Relaxed structures from a DFT study of these cases:
- the reaction Ti(hfac)3* + Hhfac(g) → Ti(hfac)4* + H* (on O) at a top Ti atom (originally bonded to 5 O) on bare anatase TiO2(101)
- the reaction Ti(hfac)4* + 4 H* (on O) → Ti vacancy holding 4 H + Ti(hfac)4(g) at a top Ti atom (originally bonded to 5 O) on bare anatase TiO2(101)
- the reaction Ti* + 4 Hhfac(g) → Ti vacancy holding 4 H + Ti(hfac)4(g) at a top Ti atom (originally bonded to 5 O) on bare anatase TiO2(101)
- the etch reaction TiO2(s) + 4 Hhfac(g) → Ti(hfac)4(g) + 2 H2O(g) of bulk TiO2 (I41/amd)
- a top Ti atom (originally bonded to 5 O) carrying 3 hfac (the surface has 3 H on its O atoms) on bare anatase TiO2(101)
- a top Ti atom (originally bonded to 5 O) carrying 4 hfac (the surface has 4 H on its O atoms) on bare anatase TiO2(101)

They can include metastable forms and reference structures, such as a clean host or a free molecule. Learned potentials proposed many of the starting structures, and made any amorphous part.

A slab (C20F24H8O136Ti64), relaxed in r2SCAN+rVV10 with the first 48 atoms held:
252
Lattice="12.7285 0 0 -3.7716 12.1569 0 0 0 32.5" pbc="T T F"
O 11.499 0.903 6
O 6.255 2.423 6
O 1.01 3.942 6
O 8.494 5.462 6
O 3.249 6.982 6
O -1.995 8.501 6
O 5.488 10.021 6
O 0.244 11.54 6
O 8.688 0.63 6.66
O 3.443 2.15 6.66
O 10.927 3.67 6.66
O 5.682 5.189 6.66
O 0.438 6.709 6.66
O 7.922 8.229 6.66
O 2.677 9.748 6.66
O -2.568 11.268 6.66
Ti 2.732 0.33 6.878
Ti 10.216 1.849 6.878
Ti 4.971 3.369 6.878
Ti -0.273 4.889 6.878
Ti 7.211 6.408 6.878
Ti 1.966 7.928 6.878
Ti 9.45 9.448 6.878
Ti 4.205 10.967 6.878
Ti 12.449 0.203 7.408
O 1.151 1.494 7.402
Ti 7.205 1.722 7.408
O 8.635 3.014 7.402
Ti 1.96 3.242 7.408
O 3.39 4.533 7.402
Ti 9.444 4.762 7.408
O -1.854 6.053 7.402
Ti 4.199 6.281 7.408
O 5.63 7.573 7.402
Ti -1.045 7.801 7.408
O 0.385 9.092 7.402
Ti 6.439 9.32 7.408
O 7.869 10.612 7.402
Ti 1.194 10.84 7.408
O 2.624 12.132 7.402
O 10.98 1.286 8.378
O 5.735 2.806 8.378
O 0.491 4.326 8.378
O 7.974 5.845 8.378
O 2.73 7.365 8.378
O -2.515 8.884 8.378
O 4.969 10.404 8.378
O -0.276 11.924 8.378
O 2.304 2.99 9.443
O -0.705 7.554 9.449
O 1.539 10.587 9.448
O 7.55 1.471 9.452
O 9.782 4.511 9.45
O 4.549 6.032 9.452
O 6.786 9.062 9.473
O -3.708 12.103 9.452
Ti 11.388 0.983 10.322
Ti 6.151 2.506 10.316
Ti 0.889 4.034 10.308
Ti 8.375 5.553 10.322
Ti 3.141 7.07 10.324
Ti -2.118 8.589 10.318
Ti 5.385 10.097 10.325
Ti 0.14 11.611 10.307
O 4.698 1.228 10.37
O -0.545 2.745 10.381
O 6.939 4.267 10.381
O 1.694 5.785 10.38
O 9.168 7.308 10.381
O 3.943 8.821 10.392
O -1.318 10.342 10.377
O 6.178 11.856 10.387
O 2.371 0.594 10.935
O 9.858 2.113 10.925
O 4.615 3.635 10.929
O -0.633 5.153 10.912
O 1.609 8.192 10.926
O 9.088 9.708 10.946
O 3.852 11.231 10.925
Ti 8.435 0.813 11.002
Ti 3.195 2.33 10.969
Ti 10.667 3.858 10.984
Ti 5.42 5.376 10.994
O 6.855 6.673 10.959
Ti 0.182 6.902 10.983
Ti 7.667 8.418 11.029
Ti 2.429 9.938 11.023
Ti -2.819 11.461 10.995
O 12.24 0.358 11.847
O 6.997 1.877 11.845
O 1.752 3.4 11.835
O 9.234 4.935 11.848
O 3.994 6.435 11.847
O -1.277 7.949 11.845
O 0.975 11.004 11.828
O 6.239 9.476 11.873
O 3.53 2.105 12.943
O 10.998 3.625 12.94
O 0.497 6.651 12.934
O 8.778 0.57 12.961
O 5.766 5.129 12.97
O 8.019 8.168 13.034
O 2.746 9.71 12.957
O -2.505 11.185 12.961
Ti 12.583 0.101 13.81
Ti 7.351 1.627 13.8
Ti 2.072 3.167 13.751
Ti 9.554 4.684 13.801
Ti 4.337 6.194 13.819
Ti -0.937 7.722 13.794
Ti 6.574 9.221 13.824
O -0.129 9.459 13.839
Ti 1.341 10.717 13.783
O 5.902 0.344 13.85
O 0.671 1.855 13.862
O 8.131 3.387 13.857
O 2.909 4.891 13.866
O 10.37 6.424 13.917
O 5.152 7.935 13.889
O 7.394 10.96 13.906
O 11.069 1.229 14.391
Ti 4.398 1.431 14.435
Ti -0.867 2.976 14.447
O 0.571 4.27 14.361
Ti 1.381 6.028 14.443
O 2.807 7.302 14.368
O 5.063 10.35 14.437
O -0.211 11.874 14.362
O 5.823 2.735 14.451
Ti 6.607 4.494 14.499
O 8.064 5.782 14.484
O -2.426 8.815 14.504
Ti -1.616 10.592 14.491
Ti 5.866 12.089 14.52
Ti 8.869 7.536 14.598
Ti 3.643 9.041 14.585
O 8.213 0.98 15.339
O 2.966 2.517 15.342
O 10.436 4.002 15.328
O -0.019 7.087 15.319
O 2.131 10.132 15.345
O 5.201 5.549 15.37
O 7.424 8.569 15.432
O -3.033 11.639 15.356
O 4.697 1.086 16.408
O -0.451 2.733 16.379
O 7.001 4.199 16.436
O 1.742 5.722 16.379
O 3.912 8.774 16.39
O -1.186 10.359 16.43
O 6.304 11.869 16.457
O 9.211 7.266 16.608
Ti 3.264 2.297 17.218
Ti 10.745 3.805 17.331
O -1.205 5.578 17.331
Ti 0.266 6.871 17.31
Ti 2.663 9.713 17.271
O 3.347 11.566 17.317
Ti 8.578 0.722 17.359
O 1.923 0.994 17.432
O 9.355 2.474 17.384
O 4.08 4.005 17.384
Ti 5.555 5.318 17.408
Ti 7.64 8.269 17.373
O 1.123 8.579 17.396
Ti -2.719 11.359 17.372
O 6.49 6.915 17.465
O 8.585 10.114 17.451
Ti 5.6 0.47 17.815
Ti 0.284 2.172 17.886
Ti 7.755 3.6 17.92
Ti 2.444 5.147 17.903
Ti -0.445 9.775 17.945
O -1.206 7.968 18.01
Ti 7.092 11.314 18.026
O 12.336 0.392 18.062
O 7.047 1.775 18.071
O 1.818 3.349 18.122
O 9.276 4.845 18.131
Ti 10.072 6.673 18.101
O 6.287 9.505 18.06
O 1.068 10.975 18.217
O 4.002 6.268 18.278
H 5.356 9.3 18.29
H 3.935 7.226 18.478
O 11.729 3.139 18.746
O 1.191 6.146 18.739
O 9.426 0.032 18.808
O 4.394 1.677 18.849
O 6.423 4.475 18.81
O 3.56 9.103 18.842
O -1.762 10.702 18.798
O 8.691 7.66 19.079
H 4.834 2.441 19.25
H 3.192 9.305 19.709
O -1.647 6.159 20
O 7.703 10.926 20.11
F 0.021 9.072 20.231
F 7.906 2.602 20.56
O 6.647 8.34 20.589
F 0.685 4.238 20.736
O 8.395 5.709 20.692
F 11.023 1.38 20.796
C -1.493 5.255 20.831
O -2.547 8.736 20.796
Ti 8.429 7.637 21.018
C 6.873 11.2 20.993
C 8.906 4.642 21.161
F 4.371 7.105 21.231
C 5.763 9.039 21.185
F -0.163 11.006 21.215
C 10.241 4.374 21.317
C -0.422 9.707 21.345
C -0.074 5.088 21.439
C 5.806 10.392 21.429
C 7.913 3.541 21.549
F 0.547 6.261 21.508
F 3.416 9.011 21.638
C -1.917 9.441 21.619
C 10.868 0.402 21.686
F 6.672 3.988 21.69
C 4.559 8.288 21.79
H 10.542 3.49 21.857
H 5.041 10.83 22.054
F 12.009 0.334 22.406
F 0.307 9.239 22.361
F 9.879 0.742 22.519
O 7.032 6.768 22.497
O 9.744 7.029 22.513
O 8.176 9.083 22.485
F 8.267 2.922 22.678
F -0.162 4.585 22.686
C -2.402 9.991 22.803
F 4.717 8.142 23.113
C 9.002 9.775 23.138
H -1.767 10.602 23.426
F 4.987 5.417 23.476
C 7.224 6.237 23.605
C 9.599 6.601 23.694
F -0.798 7.028 23.877
C 5.993 5.632 24.312
C 8.441 6.155 24.294
F 7.181 10.745 24.315
C 8.444 10.337 24.454
C -1.854 6.595 24.557
F 6.315 4.464 24.893
F 9.173 11.351 24.922
F -1.597 5.365 25.024
H 8.474 5.746 25.292
F 5.577 6.465 25.281
F 8.457 9.355 25.374
F -2.024 7.403 25.618
